Relaxed structures from a DFT study of interstitial H next to interstitial N in SiC (P63mc); 4H polytype

They can include metastable forms, forms that only their symmetry keeps from distorting, and reference structures, such as a clean host or a free molecule. Many lattices were held, and may come from another functional. Learned potentials proposed many of the starting structures, and made any amorphous part.

A supercell with the defect (48 C, 1 H, 1 N and 48 Si atoms, charge +1, net moment 1 μB), relaxed in r2SCAN:
98
Lattice="9.2337 5.3311 0 -9.2337 5.3311 0 0 5.3311 10.0772" pbc="T T T"
Si -6.156 5.33 0.013
Si -3.076 5.33 0.002
Si 3.082 5.34 0.012
Si -4.612 7.999 0.002
Si -1.537 7.999 0
C -1.423 2.726 1.766
C 1.572 2.675 1.884
C -6.144 5.326 1.903
C -3.068 5.331 1.897
C 3.093 5.342 1.907
C 0.027 5.356 1.877
C 6.177 5.353 1.883
C -4.599 7.999 1.889
C -1.535 8.007 1.894
C 1.548 8.01 1.885
C 4.648 7.996 1.892
C 0.005 10.665 1.892
Si 6.297 7.184 2.282
Si 0.046 1.788 2.485
Si -4.604 4.433 2.53
Si 4.626 4.434 2.525
Si -1.501 4.472 2.484
Si 1.553 4.45 2.519
Si -6.136 7.104 2.517
Si -3.069 7.107 2.523
Si 0.008 7.125 2.515
Si 3.074 7.119 2.527
Si -1.539 9.784 2.526
Si 1.543 9.777 2.524
H 4.953 6.411 3.686
N 6.648 7.386 3.996
C 1.525 4.433 4.413
C -1.503 4.496 4.39
C -6.16 7.068 4.412
C -3.093 7.085 4.418
C -0.033 7.123 4.409
C 2.953 7.099 4.434
C -4.687 9.668 4.433
C 4.606 9.731 4.436
C -1.579 9.783 4.433
C 1.512 9.77 4.418
C 0.066 12.44 4.388
C 5.563 6.768 4.517
Si -3.079 5.31 5.042
Si 0.014 5.365 5.035
Si -7.659 7.991 5.038
Si -1.564 7.983 5.045
Si 7.879 8.102 5.007
Si 3.052 10.645 5.048
Si -0.017 10.674 5.039
Si 3.034 5.307 5.059
Si -4.643 7.924 5.055
Si 1.464 8.008 5.053
Si 4.372 8.031 5.183
Si -3.17 10.434 5.179
C -0.003 5.329 6.92
C -4.629 7.974 6.94
C -1.55 7.991 6.93
C 1.521 7.996 6.934
C -6.168 10.656 6.94
C -0.009 10.67 6.918
C 3.063 10.655 6.934
C 6.15 10.653 6.924
C -1.568 13.311 6.87
C 1.535 13.326 6.923
C 4.569 8.002 7.006
C -3.098 10.621 7.002
Si -1.542 6.211 7.55
Si -0.005 8.895 7.544
Si -0.005 14.215 7.547
Si 1.527 6.221 7.569
Si -3.091 8.846 7.596
Si -6.163 8.878 7.567
Si 3.038 8.9 7.606
Si 6.141 8.886 7.551
Si -4.643 11.538 7.595
Si -1.546 11.54 7.552
Si 4.605 11.536 7.565
Si 1.532 11.555 7.559
C -1.531 6.224 9.438
C 0.031 8.913 9.414
C 6.162 8.883 9.445
C -1.539 11.558 9.449
C -0.005 14.216 9.441
C 1.54 6.223 9.462
C -6.154 8.889 9.458
C -3.074 8.877 9.467
C 3.077 8.897 9.479
C -4.621 11.549 9.475
C 4.619 11.548 9.457
C 1.548 11.562 9.451
Si -1.486 8.021 10.003
Si 0.001 5.331 10.071
Si -4.618 7.995 10.071
Si 1.547 8.005 10.075
Si 0.013 10.677 10.063
Si 6.165 10.66 10.057
Si 1.541 13.334 10.072

A supercell with the defect (48 C, 1 H, 1 N and 48 Si atoms, charge +1, net moment 1 μB), relaxed in HSE06:
98
Lattice="9.2337 5.3311 0 -9.2337 5.3311 0 0 5.3311 10.0772" pbc="T T T"
Si -6.156 5.33 0.012
Si -3.076 5.33 0.002
Si 3.082 5.34 0.013
Si -4.612 7.999 0.002
Si -1.537 7.999 0.001
C -1.423 2.726 1.767
C 1.572 2.675 1.884
C -6.144 5.326 1.903
C -3.068 5.331 1.898
C 3.094 5.342 1.908
C 0.027 5.356 1.877
C 6.177 5.353 1.883
C -4.599 7.999 1.889
C -1.535 8.007 1.894
C 1.549 8.01 1.885
C 4.647 7.997 1.892
C 0.005 10.664 1.893
Si 6.294 7.184 2.278
Si 0.046 1.787 2.486
Si -4.605 4.434 2.53
Si 4.627 4.434 2.525
Si -1.502 4.472 2.485
Si 1.553 4.45 2.519
Si -6.136 7.105 2.518
Si -3.069 7.108 2.523
Si 0.008 7.125 2.515
Si 3.074 7.119 2.528
Si -1.538 9.784 2.526
Si 1.543 9.777 2.524
H 4.947 6.408 3.681
N 6.643 7.384 3.997
C 1.525 4.433 4.413
C -1.504 4.495 4.39
C -6.16 7.068 4.412
C -3.093 7.085 4.418
C -0.034 7.123 4.41
C 2.954 7.099 4.434
C -4.686 9.669 4.433
C 4.606 9.732 4.436
C -1.579 9.782 4.433
C 1.512 9.769 4.418
C 0.065 12.44 4.388
C 5.563 6.768 4.51
Si -3.08 5.311 5.042
Si 0.014 5.365 5.035
Si -7.659 7.99 5.037
Si -1.565 7.983 5.045
Si 7.88 8.102 5.008
Si 3.052 10.645 5.047
Si -0.017 10.674 5.038
Si 3.036 5.308 5.059
Si -4.644 7.924 5.054
Si 1.464 8.007 5.053
Si 4.371 8.031 5.183
Si -3.17 10.432 5.18
C -0.003 5.329 6.92
C -4.629 7.975 6.94
C -1.549 7.991 6.931
C 1.522 7.996 6.934
C -6.168 10.656 6.94
C -0.008 10.67 6.918
C 3.064 10.654 6.934
C 6.15 10.653 6.924
C -1.568 13.311 6.872
C 1.535 13.326 6.923
C 4.57 8.002 7.007
C -3.097 10.621 7.003
Si -1.542 6.211 7.55
Si -0.004 8.895 7.543
Si -0.005 14.215 7.547
Si 1.527 6.221 7.568
Si -3.091 8.846 7.596
Si -6.163 8.878 7.567
Si 3.038 8.9 7.606
Si 6.142 8.886 7.552
Si -4.642 11.538 7.595
Si -1.546 11.54 7.553
Si 4.605 11.536 7.565
Si 1.533 11.555 7.559
C -1.531 6.225 9.438
C 0.031 8.913 9.414
C 6.163 8.883 9.445
C -1.539 11.558 9.449
C -0.004 14.216 9.442
C 1.54 6.223 9.462
C -6.154 8.889 9.458
C -3.073 8.877 9.468
C 3.077 8.897 9.48
C -4.621 11.55 9.475
C 4.619 11.548 9.457
C 1.548 11.563 9.451
Si -1.486 8.021 10.002
Si 0.001 5.331 10.071
Si -4.618 7.995 10.07
Si 1.547 8.005 10.075
Si 0.013 10.677 10.063
Si 6.165 10.66 10.056
Si 1.541 13.334 10.072

A supercell with the defect (48 C, 1 H, 1 N and 48 Si atoms, charge +1, net moment 1 μB), relaxed in PBEsol:
98
Lattice="9.2337 5.3311 0 -9.2337 5.3311 0 0 5.3311 10.0772" pbc="T T T"
Si -6.155 5.33 0.013
Si -3.075 5.33 0.003
Si 3.082 5.341 0.013
Si -4.611 7.999 0.002
Si -1.537 7.999 0.002
C -1.417 2.729 1.766
C 1.574 2.676 1.884
C -6.143 5.326 1.904
C -3.068 5.331 1.898
C 3.094 5.342 1.908
C 0.028 5.357 1.878
C 6.176 5.352 1.883
C -4.597 7.999 1.889
C -1.534 8.007 1.895
C 1.549 8.011 1.884
C 4.646 7.995 1.892
C 0.005 10.664 1.893
Si 6.298 7.184 2.278
Si 0.046 1.788 2.486
Si -4.603 4.432 2.531
Si 4.628 4.435 2.524
Si -1.501 4.471 2.486
Si 1.553 4.45 2.519
Si -6.134 7.105 2.517
Si -3.068 7.108 2.523
Si 0.01 7.125 2.515
Si 3.076 7.12 2.526
Si -1.538 9.785 2.527
Si 1.544 9.778 2.524
H 4.93 6.396 3.664
N 6.646 7.381 3.995
C 1.524 4.432 4.412
C -1.503 4.498 4.39
C -6.16 7.067 4.411
C -3.093 7.085 4.418
C -0.035 7.123 4.409
C 2.949 7.097 4.431
C -4.691 9.667 4.43
C 4.608 9.731 4.435
C -1.579 9.783 4.432
C 1.513 9.77 4.418
C 0.068 12.438 4.387
C 5.554 6.763 4.509
Si -3.079 5.31 5.042
Si 0.015 5.366 5.036
Si -7.658 7.992 5.038
Si -1.566 7.985 5.045
Si 7.878 8.101 5.008
Si 3.053 10.643 5.047
Si -0.018 10.675 5.037
Si 3.035 5.308 5.059
Si -4.643 7.921 5.057
Si 1.462 8.01 5.055
Si 4.367 8.033 5.185
Si -3.17 10.428 5.181
C -0.003 5.329 6.921
C -4.629 7.975 6.941
C -1.549 7.992 6.931
C 1.523 7.996 6.935
C -6.167 10.657 6.94
C -0.008 10.671 6.917
C 3.064 10.655 6.934
C 6.15 10.654 6.924
C -1.568 13.311 6.872
C 1.535 13.326 6.923
C 4.571 8.002 7.01
C -3.097 10.623 7.006
Si -1.542 6.211 7.55
Si -0.005 8.897 7.542
Si -0.007 14.214 7.546
Si 1.527 6.22 7.57
Si -3.092 8.845 7.597
Si -6.163 8.879 7.567
Si 3.037 8.901 7.608
Si 6.143 8.886 7.552
Si -4.642 11.539 7.596
Si -1.545 11.541 7.554
Si 4.606 11.535 7.565
Si 1.533 11.555 7.559
C -1.531 6.225 9.439
C 0.034 8.915 9.413
C 6.163 8.883 9.445
C -0.005 14.216 9.441
C 1.541 6.223 9.463
C -6.153 8.89 9.458
C -3.074 8.877 9.47
C 3.078 8.898 9.481
C -4.62 11.55 9.476
C 4.619 11.548 9.457
C -1.539 11.558 9.45
C 1.549 11.563 9.451
Si -1.485 8.021 10
Si 0.001 5.331 10.072
Si -4.618 7.994 10.071
Si 1.547 8.005 10.076
Si 0.013 10.677 10.064
Si 6.165 10.66 10.058
Si 1.541 13.335 10.071

A supercell with the defect (48 C, 1 H, 1 N and 48 Si atoms, charge +1, net moment 1 μB), relaxed in RPBE:
98
Lattice="9.2337 5.3311 0 -9.2337 5.3311 0 0 5.3311 10.0772" pbc="T T T"
Si -6.156 5.33 0.013
Si -3.075 5.33 0.003
Si 3.082 5.341 0.013
Si -4.611 7.999 0.002
Si -1.537 7.999 0.002
C -1.418 2.729 1.765
C 1.574 2.676 1.884
C -6.144 5.326 1.903
C -3.068 5.331 1.898
C 3.094 5.342 1.908
C 0.028 5.357 1.878
C 6.176 5.351 1.882
C -4.598 7.999 1.889
C -1.535 8.007 1.895
C 1.549 8.011 1.884
C 4.645 7.996 1.891
C 0.005 10.664 1.893
Si 6.296 7.184 2.277
Si 0.046 1.787 2.486
Si -4.604 4.433 2.53
Si 4.628 4.435 2.524
Si -1.501 4.471 2.486
Si 1.553 4.45 2.519
Si -6.134 7.105 2.517
Si -3.069 7.108 2.523
Si 0.009 7.125 2.515
Si 3.075 7.12 2.526
Si -1.538 9.785 2.526
Si 1.544 9.778 2.524
H 4.938 6.401 3.67
N 6.647 7.383 3.997
C 1.524 4.432 4.412
C -1.504 4.498 4.39
C -6.16 7.066 4.411
C -3.093 7.084 4.417
C -0.035 7.123 4.408
C 2.947 7.097 4.431
C -4.692 9.665 4.43
C 4.608 9.731 4.435
C -1.579 9.783 4.432
C 1.512 9.77 4.417
C 0.068 12.438 4.387
C 5.552 6.762 4.513
Si -3.079 5.31 5.042
Si 0.015 5.366 5.036
Si -7.658 7.992 5.038
Si -1.566 7.985 5.045
Si 7.881 8.103 5.01
Si 3.053 10.643 5.047
Si -0.018 10.675 5.038
Si 3.035 5.307 5.058
Si -4.643 7.92 5.056
Si 1.461 8.01 5.055
Si 4.365 8.034 5.185
Si -3.171 10.426 5.182
C -0.003 5.329 6.921
C -4.629 7.975 6.941
C -1.549 7.992 6.931
C 1.522 7.996 6.935
C -6.167 10.657 6.94
C -0.008 10.671 6.917
C 3.064 10.655 6.934
C 6.15 10.654 6.924
C -1.568 13.311 6.873
C 1.535 13.326 6.923
C 4.571 8.002 7.01
C -3.096 10.623 7.007
Si -1.542 6.211 7.55
Si -0.005 8.897 7.542
Si -0.007 14.215 7.547
Si 1.527 6.22 7.57
Si -3.091 8.845 7.597
Si -6.163 8.879 7.567
Si 3.037 8.901 7.607
Si 6.143 8.886 7.552
Si -4.642 11.539 7.596
Si -1.545 11.541 7.555
Si 4.606 11.535 7.566
Si 1.533 11.555 7.559
C -1.531 6.224 9.438
C 0.034 8.914 9.413
C 6.163 8.883 9.445
C -1.539 11.558 9.45
C -0.004 14.216 9.441
C 1.541 6.223 9.462
C -6.153 8.89 9.458
C -3.074 8.877 9.47
C 3.078 8.898 9.481
C -4.62 11.55 9.476
C 4.619 11.548 9.456
C 1.549 11.563 9.451
Si -1.485 8.021 10
Si 0.001 5.331 10.072
Si -4.618 7.995 10.071
Si 1.547 8.005 10.075
Si 0.013 10.677 10.064
Si 6.165 10.66 10.057
Si 1.541 13.335 10.071
